Relaxed structures from a DFT study of these cases:
- Si on Ga's site with added H near the interface of amorphous Al2O3 on amorphous InGa3Zn2O8
- Si on Ga's site near the interface of amorphous Al2O3 on amorphous InGa3Zn2O8

They can include metastable forms and reference structures, such as a clean host or a free molecule. Learned potentials proposed many of the starting structures, and made any amorphous part.

A periodic cell (Al52Ga29In10O158SiZn20, charge +1), relaxed in r2SCAN:
270
Lattice="11 0 0 0 11 0 0 0 25.3497" pbc="T T T"
Ga 8.368 3.897 0.221
O 7.859 9.386 0.224
O 0.28 9.902 0.279
In 2.52 3.9 0.434
Zn 7.548 0.345 0.726
Zn 3.607 0.676 0.686
O 5.612 7.187 0.735
Ga 9.577 9.098 0.918
Ga 5.545 5.238 0.979
Ga 3.429 7.333 1.02
O 5.785 3.205 1.217
O 3.682 5.462 1.177
O 8.933 5.454 1.167
In 10.966 6.19 1.246
O 1.505 7.723 1.206
O 8.984 2.809 1.604
O 2.983 2.289 1.688
Zn 10.93 2.871 1.678
O 3.273 10.11 1.744
O 0.356 0.987 1.757
Zn 1.423 9.696 1.907
O 8.961 10.558 2.139
O 6.256 0.38 2.199
O 0.762 4.469 2.332
O 9.837 7.801 2.312
Ga 6.009 2.122 2.643
O 5.98 5.516 2.834
Zn 8.274 6.412 2.756
O 3.906 7.81 2.802
Ga 10.27 0.389 3.142
O 7.233 7.995 3.136
Zn 8.691 3.682 3.251
Ga 5.594 7.293 3.376
Ga 2.786 2.017 3.468
Ga 3.814 9.875 3.468
In 7.251 10.015 3.465
O 0.343 9.834 3.601
O 4.61 2.571 3.887
Zn 4.71 4.607 3.914
O 0.891 6.724 3.887
O 7.249 2.507 3.96
Ga 10.652 8.082 3.958
Ga 1.21 4.822 4.09
O 2.823 0.353 4.156
O 9.974 1.851 4.28
O 8.722 5.241 4.292
Zn 2.734 7.146 4.322
O 5.383 9.762 4.408
O 1.711 2.957 4.589
O 3.054 5.226 4.709
O 8.586 10.699 4.941
O 2.904 8.917 5.044
Zn 1.549 10.345 5.14
Ga 8.266 1.54 5.207
O 5.134 7.227 5.212
Ga 5.438 2.494 5.587
O 9.942 8.004 5.621
O 5.858 4.307 5.667
Zn 10.69 2.882 5.842
O 0.458 4.699 5.838
Ga 4.562 8.855 5.987
O 6.6 1.185 6.122
In 7.795 4.954 6.168
O 8.724 2.872 6.508
In 2.392 3.884 6.537
Zn 4.761 5.88 6.47
Zn 10.645 6.33 6.568
In 9.058 9.59 6.685
O 0.463 10.291 6.686
O 4.004 2.471 6.764
O 4.463 10.447 6.995
O 7.019 9.198 7.218
O 0.921 2.45 7.438
O 1.244 7.068 7.416
Ga 6.233 10.845 7.369
O 9.074 5.775 7.496
Zn 1.444 0.566 7.763
O 3.568 5.113 7.791
O 6.201 6.052 7.796
O 4.124 8.049 7.838
Ga 0.748 8.742 7.776
O 8.816 0.273 8.079
Ga 4.383 1.933 8.474
In 7.982 2.221 8.489
O 10.002 8.828 8.479
O 6.067 1.179 8.709
Zn 2.731 6.705 8.685
Ga 3.776 9.798 8.68
In 6.121 7.905 8.779
O 3.088 0.743 8.898
O 1.928 9.563 8.879
Ga 5.351 4.853 9
O 7.032 3.983 9.111
Ga 0.316 2.736 9.189
Zn 8.665 5.092 9.247
O 9.604 3.228 9.54
O 5.399 9.736 9.641
O 0.205 0.887 9.719
O 4.427 3.311 9.692
O 1.524 3.983 9.837
Ga 9.553 10.934 9.775
Ga 9.358 7.921 9.943
O 4.632 6.267 10.148
O 7.601 7.475 10.145
Zn 1.851 0.044 10.371
O 9.843 6.219 10.391
O 1.802 6.926 10.503
Zn 6.27 0.236 10.56
O 8.176 0.991 10.573
Ga 2.99 3.382 10.817
O 9.811 9.48 10.979
In 0.525 5.379 11.181
O 2.939 9.768 11.29
O 2.446 1.763 11.498
In 9.152 2.552 11.688
Ga 2.142 8.22 11.748
Si 4.483 6.155 11.778
Zn 7.722 6.292 11.808
O 3.582 4.721 12.035
O 5.326 0.958 12.1
O 10.995 3.492 12.091
O 8.25 4.42 12.156
Zn 3.657 0.146 12.474
O 5.897 6.185 12.475
O 3.603 7.316 12.669
O 10.312 0.988 12.807
Ga 1.063 1.556 12.767
Ga 9.931 9.159 12.812
O 8.516 7.874 12.955
O 0.67 8.339 12.994
O 0.544 5.677 13.29
O 1.978 0.058 13.463
Ga 6.249 1.712 13.465
O 8.085 2.037 13.661
O 6.052 3.545 13.71
Al 7.857 4.042 13.83
Zn 4.231 4.085 13.752
Al 0.169 4.063 13.873
O 6.733 10.234 13.94
O 1.41 2.795 14.023
Ga 7.234 8.513 14.089
Al 0.682 7.083 14.293
O 9.701 9.995 14.443
Al 3.838 7.478 14.538
Ga 9.484 0.933 14.597
O 9.553 3.968 14.618
O 7.562 5.6 14.76
O 4.26 5.718 14.947
O 5.784 7.632 14.985
O 3.424 9.238 14.989
O 2.189 6.84 15.12
Al 2.071 10.481 15.09
O 5.579 1.382 15.221
O 10.339 7.316 15.414
O 3.365 3.455 15.492
Al 5.939 5.784 15.538
Al 6.565 10.943 15.523
Al 1.571 2.528 15.795
O 0.907 4.334 15.822
Al 2.606 5.17 15.803
Al 8.772 6.484 15.777
O 10.622 1.9 15.891
O 8.145 8.254 15.913
O 8.207 0.353 16.039
O 2.394 0.96 16.005
Al 10 9.049 15.989
O 0.749 9.675 15.991
Al 4.857 2.737 16.186
Al 9.868 3.542 16.389
O 5.884 4.167 16.466
O 5.764 9.801 16.542
Al 4.104 9.334 16.641
Al 6.443 8.154 16.828
O 9.077 5.171 16.938
O 8.171 2.879 16.989
O 6.816 6.374 17.125
O 4.331 7.681 17.135
Al 7.392 4.436 17.373
Al 8.11 1.241 17.565
O 2.715 5.357 17.553
O 2.997 10.195 17.576
O 4.423 1.992 17.682
O 1.69 2.593 17.737
Al 1.257 9.646 17.721
Al 2.819 1.033 17.889
O 10.275 9.141 18.018
O 10.456 3.477 18.179
Al 3.042 7.006 18.156
O 1.546 7.974 18.171
O 6.645 0.616 18.322
Al 1.358 4.362 18.317
O 1.04 0.224 18.547
O 9.509 0.848 18.546
Al 0.076 1.821 18.522
O 0.267 5.736 18.547
O 6.985 8.531 18.473
Al 9.611 5.064 18.929
Al 10.911 7.434 18.915
Al 7.397 6.834 18.957
O 9.148 6.886 19.031
O 7.631 4.82 19.085
Al 5.25 1.57 19.223
Al 9.579 10.248 19.34
Al 6.495 10.064 19.394
O 3.519 0.924 19.649
O 4.853 9.354 19.671
O 3.57 6.811 19.8
O 6.089 2.926 20.129
O 2.012 4.261 20.054
O 6.075 6.453 20.084
O 0.626 1.904 20.229
O 8.086 10.087 20.225
Al 1.125 0.154 20.461
Al 6.251 4.713 20.539
O 5.838 0.478 20.624
O 0.33 7.504 20.637
O 2.234 9.742 20.576
O 9.905 4.723 20.657
Al 5.031 7.84 20.664
O 10.586 10.303 20.747
Al 3.906 10.476 20.683
Al 3.053 5.505 20.838
Al 1.423 3.048 21.24
O 4.482 4.609 21.394
Al 6.684 1.831 21.495
Al 0.154 5.848 21.53
Al 1.852 8.16 21.533
O 6.384 8.583 21.622
O 1.907 6.255 21.941
O 3.707 8.21 21.901
Al 7.726 9.588 21.9
O 8.364 2.358 21.975
O 7.297 4.895 22.034
Al 8.988 4.233 22.14
O 1.127 0.405 22.259
O 2.794 2.459 22.25
O 0.511 3.986 22.389
O 4.03 10.945 22.485
Al 10.747 10.183 22.582
Al 4.232 3.404 22.674
O 9.877 6.055 22.747
O 9.216 9.069 22.716
O 7.212 0.114 22.856
O 5.725 2.474 22.851
Al 2.59 0.832 23.046
O 0.929 8.83 23.033
O 5.094 6.392 23.432
Al 8.551 1.373 23.468
Al 6.669 5.771 23.455
Al 9.334 7.483 23.548
Al 4.297 7.909 23.508
Al 5.481 10.811 23.541
O 10.056 0.489 23.866
O 9.34 3.788 23.942
Al 0.106 3.974 24.072
O 7.669 7.117 24.055
O 5.464 9.149 24.157
O 4.109 3.494 24.433
O 2.169 0.557 24.7
O 2.964 8.012 24.656
Al 5.77 2.615 24.777
O 6.697 4.579 24.832
Al 1.136 8.39 24.786
O 5.189 0.877 24.915
O 7.598 1.932 24.87
O 0.975 5.176 25.006
O 10.348 7.706 24.988
O 0.577 2.603 25.084
Al 6.656 8.198 25.078
Al 0.458 0.756 25.23

A periodic cell (Al52Ga29In10O158SiZn20, charge +1), relaxed in HSE06:
270
Lattice="11 0 0 0 11 0 0 0 25.3497" pbc="T T T"
Ga 8.371 3.915 0.192
O 7.847 9.374 0.216
O 0.271 9.897 0.264
In 2.547 3.904 0.392
Zn 7.497 0.319 0.705
Zn 3.583 0.69 0.682
O 5.608 7.194 0.688
Ga 9.57 9.097 0.901
Ga 5.553 5.255 0.968
Ga 3.449 7.335 0.993
O 3.691 5.466 1.13
O 8.93 5.473 1.128
O 5.788 3.211 1.204
In 10.96 6.195 1.221
O 1.512 7.713 1.176
O 9.02 2.83 1.547
Zn 10.971 2.884 1.618
O 0.349 0.992 1.713
O 2.964 2.319 1.689
O 3.271 10.131 1.762
Zn 1.428 9.685 1.878
O 8.958 10.546 2.135
O 6.274 0.404 2.234
O 9.85 7.808 2.297
O 0.704 4.5 2.353
Ga 6.037 2.154 2.644
Zn 8.267 6.432 2.716
O 5.971 5.553 2.821
O 3.919 7.811 2.779
Ga 10.276 0.403 3.093
O 7.232 8.006 3.144
Zn 8.751 3.678 3.199
Ga 5.592 7.324 3.41
Ga 2.81 2.051 3.476
Ga 3.826 9.902 3.475
In 7.263 10.019 3.471
O 0.35 9.857 3.575
O 4.636 2.611 3.886
O 7.29 2.551 3.938
Zn 4.722 4.647 3.924
O 0.891 6.759 3.92
Ga 10.653 8.112 3.943
Ga 1.2 4.849 4.087
O 2.864 0.39 4.164
O 8.764 5.248 4.225
O 9.988 1.838 4.263
Zn 2.748 7.159 4.299
O 5.394 9.718 4.397
O 1.718 2.971 4.597
O 3.043 5.233 4.675
O 2.912 8.938 5.025
O 8.561 10.714 4.959
Zn 1.555 10.367 5.104
Ga 8.276 1.556 5.181
O 5.103 7.214 5.237
Ga 5.442 2.538 5.592
O 9.949 8.074 5.609
O 5.908 4.339 5.676
Zn 10.746 2.861 5.83
O 0.455 4.713 5.829
Ga 4.543 8.853 5.993
O 6.595 1.213 6.079
In 7.88 4.901 6.067
O 8.752 2.867 6.494
In 2.395 3.932 6.527
Zn 4.815 5.873 6.549
Zn 10.668 6.386 6.524
In 9.078 9.638 6.702
O 0.516 10.355 6.681
O 4.029 2.534 6.779
O 4.479 10.458 6.984
O 7.057 9.26 7.258
Ga 6.236 10.89 7.333
O 9.072 5.795 7.41
O 1.222 7.14 7.426
O 0.969 2.491 7.472
Zn 1.504 0.609 7.782
O 3.502 5.164 7.775
Ga 0.781 8.822 7.773
O 6.2 6.073 7.896
O 4.147 8.084 7.862
O 8.9 0.317 8.105
Ga 4.431 2.009 8.484
In 8.053 2.238 8.505
O 10.045 8.888 8.488
O 6.112 1.227 8.678
Zn 2.71 6.734 8.661
Ga 3.817 9.838 8.684
In 6.149 7.956 8.794
O 3.161 0.801 8.919
O 1.971 9.643 8.867
Ga 0.397 2.759 9.238
O 7.137 3.995 9.187
Ga 5.499 4.899 9.153
Zn 8.775 5.104 9.158
O 9.68 3.26 9.527
O 4.488 3.382 9.708
O 5.427 9.777 9.651
O 0.268 0.919 9.771
Ga 9.613 10.973 9.81
O 1.598 4.001 9.919
Ga 9.403 7.974 9.934
O 7.658 7.511 10.11
O 4.8 6.311 10.278
Zn 1.947 0.104 10.398
O 9.879 6.256 10.389
O 1.873 6.941 10.527
Zn 6.306 0.287 10.55
O 8.224 1.042 10.571
Ga 3.087 3.443 10.884
O 9.797 9.503 11.013
In 0.566 5.414 11.184
O 2.971 9.777 11.318
O 2.506 1.825 11.559
In 9.168 2.592 11.7
Zn 7.914 6.279 11.714
Ga 2.189 8.227 11.801
Si 4.567 6.309 11.894
O 5.355 0.998 12.093
O 10.963 3.556 12.088
O 3.801 4.788 12.089
O 8.195 4.432 12.169
Zn 3.726 0.102 12.532
O 6.028 6.691 12.525
O 10.339 1.05 12.829
Ga 1.113 1.528 12.811
O 3.606 7.348 12.783
Ga 9.874 9.092 12.849
O 8.503 7.805 12.956
O 0.666 8.313 12.975
O 0.653 5.649 13.277
Ga 6.237 1.816 13.439
O 2.024 0.048 13.503
O 8.076 2.07 13.631
Ga 6.795 8.177 13.6
O 6.043 3.619 13.733
Zn 4.193 4.096 13.838
O 6.589 9.969 13.797
Al 0.17 4.063 13.864
Al 7.856 4.071 13.858
O 1.411 2.804 14.032
Al 0.731 7.061 14.262
O 9.735 9.992 14.44
Ga 9.484 0.921 14.581
O 9.554 4.021 14.616
O 7.533 5.596 14.813
Al 3.816 7.476 14.902
O 4.258 5.689 15.038
O 5.563 1.314 15.138
O 5.807 7.584 15.108
O 3.451 9.279 15.056
Al 2.077 10.458 15.139
O 2.157 6.789 15.193
O 10.379 7.266 15.335
Al 6.529 10.798 15.328
O 3.36 3.414 15.52
Al 5.928 5.761 15.662
Al 8.827 6.463 15.745
Al 1.525 2.503 15.811
O 0.879 4.3 15.841
Al 2.571 5.116 15.848
O 8.115 0.345 15.916
O 10.597 1.903 15.864
O 2.351 0.948 16.032
Al 10.008 8.98 15.958
O 0.745 9.634 16.015
O 8.322 8.187 16.086
Al 4.862 2.666 16.183
Al 9.866 3.542 16.391
O 5.886 4.102 16.506
O 5.808 9.762 16.531
Al 4.138 9.348 16.732
Al 6.677 8.194 16.774
O 9.06 5.163 16.95
O 8.181 2.848 16.968
O 4.075 7.625 16.961
O 6.75 6.363 17.2
Al 7.403 4.392 17.391
Al 8.062 1.184 17.485
O 2.657 5.301 17.587
O 2.968 10.188 17.606
O 4.413 1.922 17.668
O 1.655 2.571 17.751
Al 1.222 9.62 17.753
Al 2.785 1.018 17.907
Al 2.939 6.964 18.142
O 10.288 9.12 18.073
O 10.442 3.47 18.187
O 1.492 7.957 18.224
O 6.642 0.591 18.341
Al 1.297 4.332 18.344
O 9.487 0.818 18.464
Al 0.043 1.803 18.523
O 6.96 8.515 18.494
O 1.014 0.213 18.561
O 0.232 5.729 18.587
Al 9.579 5.059 18.956
Al 7.358 6.811 18.961
Al 10.857 7.433 18.955
O 7.619 4.773 19.101
O 9.106 6.86 19.078
Al 5.243 1.528 19.216
Al 9.579 10.257 19.328
Al 6.482 10.031 19.432
O 4.801 9.345 19.604
O 3.495 0.918 19.66
O 3.57 6.784 19.755
O 6.065 2.889 20.134
O 1.997 4.245 20.059
O 6.061 6.423 20.106
O 0.597 1.899 20.231
O 8.093 10.116 20.217
Al 1.108 0.152 20.463
Al 6.236 4.68 20.538
O 5.806 0.44 20.627
Al 5.006 7.831 20.61
O 2.206 9.735 20.581
O 9.893 4.694 20.676
O 0.29 7.492 20.671
O 10.566 10.317 20.75
Al 3.885 10.454 20.67
Al 3.05 5.493 20.817
Al 1.417 3.032 21.236
O 4.467 4.584 21.387
Al 6.674 1.794 21.486
Al 0.152 5.822 21.535
Al 1.827 8.151 21.524
O 6.366 8.645 21.506
O 1.911 6.257 21.915
O 3.699 8.207 21.862
Al 7.725 9.597 21.875
O 8.347 2.346 21.963
O 7.28 4.87 22.034
Al 8.962 4.206 22.132
O 2.783 2.437 22.246
O 1.108 0.403 22.259
O 0.539 3.998 22.384
O 4.011 10.93 22.477
Al 10.732 10.179 22.572
Al 4.23 3.368 22.651
O 9.202 9.063 22.703
O 7.206 0.116 22.836
O 5.712 2.429 22.844
O 9.884 6.031 22.764
Al 2.577 0.814 23.035
O 0.916 8.829 23.028
Al 6.658 5.771 23.436
O 5.097 6.414 23.392
Al 8.543 1.379 23.461
Al 9.339 7.476 23.528
Al 4.29 7.922 23.471
Al 5.472 10.827 23.514
O 10.041 0.483 23.856
O 9.341 3.752 23.919
O 7.664 7.123 24.01
Al 0.105 3.97 24.051
O 5.477 9.152 24.099
O 4.117 3.476 24.409
O 2.971 8.029 24.637
O 2.164 0.54 24.688
Al 5.77 2.598 24.77
O 6.697 4.592 24.823
Al 1.134 8.392 24.773
O 5.189 0.859 24.92
O 7.582 1.92 24.859
O 0.596 2.593 25.041
O 0.971 5.148 25.016
O 10.343 7.708 24.974
Al 6.651 8.197 25.032
Al 0.45 0.75 25.199

A periodic cell (Al52Ga29In10O158SiZn20, charge +1), relaxed in HSE06:
270
Lattice="11 0 0 0 11 0 0 0 25.3497" pbc="T T T"
Ga 8.383 3.9 0.184
O 7.861 9.368 0.217
O 0.286 9.887 0.26
In 2.554 3.891 0.387
Zn 7.516 0.32 0.697
Zn 3.604 0.684 0.679
O 5.629 7.174 0.699
Ga 9.581 9.087 0.904
Ga 5.561 5.238 0.964
Ga 3.438 7.313 0.999
O 3.698 5.45 1.134
O 8.931 5.457 1.129
O 5.795 3.203 1.202
In 10.959 6.18 1.22
O 1.509 7.699 1.182
O 9.029 2.814 1.542
Zn 10.979 2.878 1.614
O 0.362 0.985 1.708
O 2.974 2.313 1.689
O 3.272 10.138 1.772
Zn 1.434 9.672 1.881
O 8.966 10.538 2.131
O 6.278 0.396 2.213
O 9.851 7.795 2.302
O 0.707 4.493 2.354
Ga 6.031 2.139 2.639
Zn 8.273 6.421 2.716
O 5.973 5.53 2.82
O 3.917 7.803 2.768
Ga 10.287 0.391 3.083
O 7.231 7.998 3.134
Zn 8.741 3.658 3.192
Ga 5.592 7.306 3.373
Ga 2.799 2.041 3.473
Ga 3.817 9.914 3.485
In 7.257 10.01 3.453
O 0.347 9.841 3.578
O 7.285 2.526 3.935
O 4.631 2.59 3.886
Zn 4.715 4.627 3.916
O 0.902 6.752 3.919
Ga 10.653 8.094 3.951
Ga 1.202 4.849 4.09
O 2.833 0.387 4.177
O 8.763 5.227 4.218
O 9.985 1.812 4.258
Zn 2.759 7.153 4.294
O 5.39 9.748 4.398
O 1.712 2.973 4.588
O 3.049 5.227 4.691
O 2.912 8.934 5.015
O 8.532 10.691 4.961
Zn 1.54 10.342 5.121
Ga 8.272 1.535 5.18
O 5.103 7.226 5.202
Ga 5.428 2.524 5.596
O 9.938 8.039 5.615
O 5.897 4.326 5.669
Zn 10.739 2.855 5.803
O 0.46 4.708 5.834
Ga 4.548 8.857 5.982
O 6.598 1.226 6.117
In 7.874 4.877 6.058
O 8.752 2.855 6.476
In 2.391 3.914 6.529
Zn 4.825 5.891 6.504
Zn 10.644 6.351 6.561
In 9.037 9.595 6.689
O 0.487 10.305 6.693
O 4.011 2.511 6.776
O 4.464 10.459 6.98
O 7.014 9.227 7.254
Ga 6.226 10.872 7.337
O 0.931 2.475 7.441
O 9.037 5.766 7.423
O 1.196 7.1 7.468
Zn 1.434 0.592 7.78
O 3.555 5.133 7.774
O 4.115 8.079 7.826
Ga 0.732 8.781 7.809
O 6.175 6.091 7.888
O 8.817 0.293 8.07
Ga 4.386 1.956 8.481
In 7.98 2.224 8.465
O 9.979 8.88 8.507
O 6.063 1.182 8.7
Zn 2.726 6.722 8.675
Ga 3.77 9.823 8.661
In 6.104 7.944 8.806
O 3.096 0.762 8.903
O 1.933 9.587 8.897
Ga 5.342 4.868 9.038
O 7.014 3.966 9.097
Ga 0.3 2.752 9.186
Zn 8.638 5.101 9.18
O 9.582 3.226 9.511
O 0.205 0.897 9.701
O 4.402 3.326 9.702
O 5.358 9.745 9.664
O 1.51 3.991 9.844
Ga 9.561 10.932 9.758
Ga 9.329 7.944 9.96
O 4.584 6.262 10.178
O 7.579 7.503 10.175
O 9.826 6.23 10.327
Zn 1.865 0.078 10.386
O 1.788 6.943 10.523
Zn 6.262 0.248 10.56
O 8.187 0.982 10.572
Ga 2.966 3.392 10.83
O 9.801 9.489 11
In 0.499 5.416 11.139
O 2.889 9.781 11.347
O 2.427 1.786 11.544
In 9.119 2.544 11.673
Si 4.443 6.144 11.799
Zn 7.68 6.297 11.839
Ga 2.126 8.219 11.781
O 10.95 3.518 11.999
O 5.337 0.946 12.127
O 3.551 4.714 12.061
O 8.254 4.418 12.185
Zn 3.675 0.119 12.507
O 5.857 6.143 12.488
O 3.584 7.31 12.693
Ga 9.915 9.133 12.829
O 10.337 1.057 12.852
Ga 1.099 1.56 12.856
O 8.481 7.89 12.971
O 0.65 8.319 13.018
O 0.478 5.673 13.279
O 2.012 0.088 13.533
Ga 6.256 1.687 13.501
O 8.087 2.031 13.666
O 6.06 3.523 13.734
Al 0.043 4.046 13.711
Zn 4.258 4.104 13.767
Al 7.847 4.03 13.851
O 6.724 10.259 13.987
O 1.319 2.889 14.073
Ga 7.231 8.542 14.131
Al 0.655 7.054 14.31
O 9.699 10.001 14.442
Ga 9.484 0.944 14.616
O 9.557 3.96 14.637
Al 3.824 7.459 14.561
O 7.565 5.593 14.774
O 4.269 5.721 14.978
O 5.786 7.633 14.998
O 3.409 9.211 15.011
O 2.171 6.784 15.112
Al 2.078 10.481 15.152
O 5.583 1.387 15.253
O 10.313 7.312 15.427
O 3.366 3.455 15.489
Al 5.949 5.786 15.553
Al 6.569 10.956 15.577
Al 1.523 2.535 15.844
Al 2.626 5.151 15.848
Al 8.739 6.492 15.825
O 10.619 1.898 15.913
O 8.139 8.274 15.927
O 2.379 0.983 16.021
Al 9.993 9.049 15.99
O 0.734 9.674 16.008
O 8.22 0.355 16.057
O 0.946 4.307 16.115
Al 4.85 2.744 16.206
Al 9.897 3.544 16.416
O 5.887 4.171 16.484
O 5.755 9.797 16.561
Al 4.102 9.322 16.654
Al 6.425 8.15 16.849
O 9.082 5.159 16.949
O 8.179 2.872 16.995
O 6.851 6.378 17.116
O 4.349 7.68 17.153
Al 7.405 4.419 17.379
O 2.971 10.196 17.543
Al 8.126 1.241 17.583
O 2.775 5.369 17.585
O 4.42 1.989 17.695
Al 1.238 9.633 17.738
O 1.683 2.542 17.797
Al 2.814 1.03 17.906
O 10.279 9.126 18.028
O 10.437 3.458 18.215
Al 1.329 4.366 18.201
Al 3.057 7.011 18.178
O 1.555 7.968 18.18
O 6.653 0.605 18.317
O 0.259 5.736 18.536
O 6.979 8.515 18.487
O 1.027 0.195 18.58
O 9.517 0.842 18.563
Al 0.083 1.815 18.563
Al 9.618 5.056 18.937
Al 10.913 7.421 18.921
Al 7.404 6.823 18.969
O 9.149 6.876 19.039
O 7.626 4.817 19.086
Al 5.257 1.547 19.223
Al 9.596 10.242 19.345
Al 6.501 10.051 19.412
O 3.536 0.891 19.648
O 4.851 9.348 19.663
O 3.584 6.821 19.818
O 1.997 4.269 20.014
O 6.094 2.913 20.122
O 6.08 6.442 20.09
O 8.101 10.077 20.218
O 0.625 1.877 20.265
Al 1.12 0.131 20.478
Al 6.248 4.7 20.532
O 5.864 0.468 20.62
O 0.337 7.482 20.637
O 2.228 9.722 20.575
O 9.905 4.714 20.662
Al 5.037 7.835 20.663
Al 3.896 10.443 20.686
Al 3.05 5.487 20.808
O 10.584 10.283 20.76
Al 1.441 3.061 21.204
O 4.478 4.588 21.375
Al 6.697 1.825 21.48
Al 0.174 5.824 21.524
Al 1.859 8.139 21.527
O 6.392 8.597 21.594
O 1.928 6.25 21.928
O 3.715 8.234 21.898
Al 7.739 9.586 21.891
O 8.369 2.351 21.965
O 7.296 4.882 22.026
Al 8.984 4.226 22.128
O 2.794 2.444 22.228
O 1.134 0.363 22.274
O 0.551 4.002 22.369
O 4.039 10.947 22.474
Al 4.24 3.376 22.644
Al 10.751 10.157 22.585
O 9.898 6.038 22.747
O 9.219 9.055 22.713
O 5.731 2.448 22.836
O 7.227 0.103 22.851
Al 2.596 0.824 23.033
O 0.926 8.798 23.029
Al 6.669 5.767 23.438
O 5.105 6.406 23.399
Al 8.557 1.366 23.454
Al 9.347 7.468 23.533
Al 4.305 7.918 23.497
Al 5.492 10.817 23.521
O 10.057 0.477 23.856
O 9.359 3.769 23.914
Al 0.124 3.968 24.04
O 7.678 7.109 24.026
O 5.477 9.153 24.137
O 4.123 3.473 24.402
O 2.185 0.547 24.687
O 2.978 8.014 24.652
Al 5.785 2.605 24.76
O 6.702 4.574 24.814
Al 1.141 8.374 24.775
O 5.205 0.866 24.913
O 7.602 1.923 24.851
O 0.607 2.59 25.035
O 0.983 5.144 25.013
O 10.35 7.696 24.98
Al 6.665 8.187 25.045
Al 0.468 0.744 25.194
